Relaxed point defects in Sr3CaO4 (Pm-3m)

Each is one defect in a periodic cell, named by the atoms that it adds and removes. Nearby atoms may have rearranged, and its site needn't be the most stable one. Unless it was free, the lattice is the bulk crystal's, which may come from another functional.

One interstitial Ca atom (Ca9O32Sr24, charge +2), loosely relaxed in r2SCAN:
65
Lattice="10.1637 0 0 0 10.1637 0 0 0 10.1637" pbc="T T T"
O 2.655 0.037 0.038
O 0.034 2.616 0.029
Ca 0.001 5.1 0
O 7.626 5.072 0.001
Sr 2.545 7.636 0
O 5.069 7.612 0.004
Ca 1.174 1.158 1.163
O 2.439 2.433 2.436
Sr 5.089 2.539 2.54
Sr 2.538 5.088 2.537
O 5.071 5.069 2.542
Sr 7.587 5.114 2.548
Sr 0.001 7.635 2.545
O 7.631 7.626 2.532
O 0.035 0.034 2.628
O 7.591 2.549 2.551
O 10.154 5.149 2.569
O 2.553 7.589 2.552
Sr 5.12 7.584 2.551
O 5.153 10.153 2.571
Sr 7.635 10.158 2.55
Sr 9.967 2.796 2.793
Sr 2.805 9.963 2.807
O 7.62 0.005 5.071
Sr 2.539 2.536 5.087
O 5.071 2.539 5.071
Sr 7.587 2.553 5.118
O 10.154 2.573 5.146
O 2.54 5.069 5.069
Ca 5.077 5.071 5.074
O 7.633 5.081 5.077
Ca 10.155 5.144 5.147
O 0.004 7.619 5.069
Sr 2.55 7.584 5.118
O 5.08 7.625 5.08
Sr 7.619 7.619 5.078
Ca 5.145 10.148 5.142
Ca 10.16 10.161 5.102
O 2.568 10.151 5.155
Sr 0 7.551 7.549
Sr 7.548 10.159 7.549
O 5.071 0.006 7.609
Sr 0 2.548 7.629
O 7.631 2.53 7.63
O 2.554 2.552 7.589
Sr 5.12 2.553 7.586
O 0.002 5.071 7.624
Sr 2.548 5.117 7.584
O 5.077 5.081 7.629
Sr 7.617 5.076 7.615
O 2.534 7.629 7.63
Sr 5.08 7.619 7.617
O 7.633 7.629 7.631
O 10.121 10.122 7.6
Sr 2.548 10.161 7.636
Ca 9.78 9.792 9.79
Sr 2.799 2.803 9.964
O 10.119 7.6 10.12
O 7.595 10.123 10.121
O 5.15 2.575 10.154
Sr 7.632 2.551 10.162
Ca 5.149 5.144 10.153
O 2.567 5.152 10.152
Sr 7.546 7.55 10.161
Ca 5.103 10.16 10.157
